Relaxed structures from a DFT study of these cases:
- H2 adsorbed on amorphous SiO2 with 4.1 OH per nm², carrying the product of O-H* + Mo(NtBu)2(NMe2)2 → O-Mo(NtBu)2(NMe2)* + HNMe2
- the reaction Mo(NtBu)2(NMe2)* + H2 → MoH(NtBu)2* + HNMe2 on amorphous SiO2 with 4.1 OH per nm², carrying the product of O-H* + Mo(NtBu)2(NMe2)2 → O-Mo(NtBu)2(NMe2)* + HNMe2
- the reaction Mo(NtBu)2(NMe2)* + H2 → MoH(NtBu)(NHtBu)(NMe2)* on amorphous SiO2 with 4.1 OH per nm², carrying the product of O-H* + Mo(NtBu)2(NMe2)2 → O-Mo(NtBu)2(NMe2)* + HNMe2

They can include metastable forms and reference structures, such as a clean host or a free molecule. Learned potentials proposed many of the starting structures, and made any amorphous part.

A slab (C10H37MoN3O60Si29), relaxed in r2SCAN+rVV10 with the first 34 atoms held:
140
Lattice="12.0481 0 0 -0.1842 12.0409 0 0 0 30" pbc="T T F"
H 6.495 8.504 6
H 1.397 2.37 6.221
H 5.891 4.253 6.189
H 11.44 11.547 6.236
O 0.269 11.59 6.618
O 0.771 2.226 6.933
O 8.161 3.645 7.092
H 10.634 4.226 7.212
Si 6.606 3.958 7.436
Si 6.571 8.685 7.449
Si 0.771 0.764 7.654
O 7.192 10.182 7.744
H 2.94 4.14 7.884
Si 9.444 3.98 8.027
O 5.941 2.668 8.148
O 7.549 7.546 8.092
O 5.076 8.57 8.086
O 2.237 0.405 8.21
O 6.488 5.182 8.481
O 9.145 0.083 8.704
O 11.695 0.874 8.784
O 9.067 5.368 8.81
O 3.884 10.753 8.875
O 9.703 2.679 8.951
Si 7.654 6.183 8.968
Si 7.948 10.878 9
Si 3.326 0.06 9.346
Si 10.2 1.178 9.301
Si 4.285 9.267 9.312
O 8.806 9.659 9.647
O 2.968 8.441 9.835
O 6.863 11.426 10.101
O 5.329 9.28 10.562
O 2.308 11.819 10.685
Si 3.016 4.297 9.33
O 3.011 5.892 9.469
O 4.471 1.164 9.661
Si 5.366 2.515 9.67
O 4.384 3.747 9.989
O 1.804 3.592 10.147
O 7.316 6.42 10.534
Si 2.845 7.023 10.58
O 6.527 2.618 10.813
O 10.352 1.097 10.9
Si 9.199 9.47 11.213
O 1.402 6.788 11.288
O 11.727 3.285 11.545
O 10.687 9.991 11.488
O 4.128 7.036 11.586
Si 1.294 3.317 11.661
O 9.001 7.957 11.709
Si 7.114 11.491 11.704
O 9.043 3.183 11.773
Si 10.453 2.366 11.913
Si 4.964 8.403 11.914
O 7.974 0.86 12.038
Si 7.614 2.433 12.008
Si 7.658 7.08 11.963
Si 2.006 0.286 12.137
O 8.18 10.356 12.103
O 1.947 1.921 12.21
O 0.33 11.792 12.365
O 6.408 7.991 12.496
O 1.701 4.574 12.637
O 5.875 11.333 12.734
Si 1.177 6.122 12.759
Si 11.433 10.571 12.798
O 3.984 9.271 12.856
O 7.95 6.039 13.157
O 0.262 9.323 13.33
O 2.766 11.636 13.266
O 10.729 1.822 13.397
O 11.731 6.13 13.388
O 7.135 2.752 13.523
O 1.978 7.18 13.717
O 10.362 11.205 13.861
Si 3.377 10.293 13.955
Si 1.184 8.467 14.356
Si 5.968 11.276 14.384
Si 10.337 0.676 14.468
H 8.01 10.359 14.486
H 2.557 2.347 14.648
H 3.067 4.792 14.699
Si 8.3 6.42 14.711
O 9.731 7.203 14.72
O 8.791 0.975 14.84
Si 7.416 1.858 14.878
Si 11.225 6.596 14.891
O 2.295 9.51 14.883
O 7.13 10.241 14.864
O 4.573 10.706 14.943
O 6.269 0.723 14.973
H 7.017 8.223 15.166
H 4.134 2.029 15.397
O 7.148 7.296 15.413
O 0.161 7.804 15.422
C 3.08 2.227 15.597
H 4.598 4.554 15.551
O 8.494 5.048 15.57
C 3.524 4.7 15.682
O 11.314 0.749 15.752
H 9.438 4.924 15.811
O 11.178 5.383 15.922
H 2.662 1.363 16.117
H 11.396 1.641 16.134
H 7.642 3.698 16.051
O 7.287 2.791 16.174
H 3.364 5.625 16.238
C 2.948 3.499 16.437
H 10.975 3.186 16.485
N 1.53 3.729 16.666
Mo 0.029 4.215 17.322
H 9.958 7.132 17.386
H 4.714 3.154 17.614
C 3.653 3.344 17.787
H 0.099 8.313 17.761
H 1.294 1.429 17.982
H 11.781 0.704 18.388
H 3.238 2.511 18.356
H 3.554 4.258 18.377
C 9.897 6.857 18.437
H 9.41 5.881 18.509
N 0.036 5.734 18.584
C 0.457 1.476 18.672
N 11.905 2.796 18.654
C -0.055 8.173 18.83
H 9.255 7.586 18.933
H 0.923 5.724 19.087
C 11.273 6.847 19.097
H 9.96 2.146 19.165
H 11.403 9.009 19.213
H 0.918 8.189 19.328
C 10.731 2.847 19.508
H 10.303 3.85 19.52
H 0.811 1.25 19.686
H 11.005 2.577 20.536
C 11.11 6.655 20.611
H 10.57 5.733 20.834
H 10.556 7.492 21.042
H 0.038 6.607 21.101
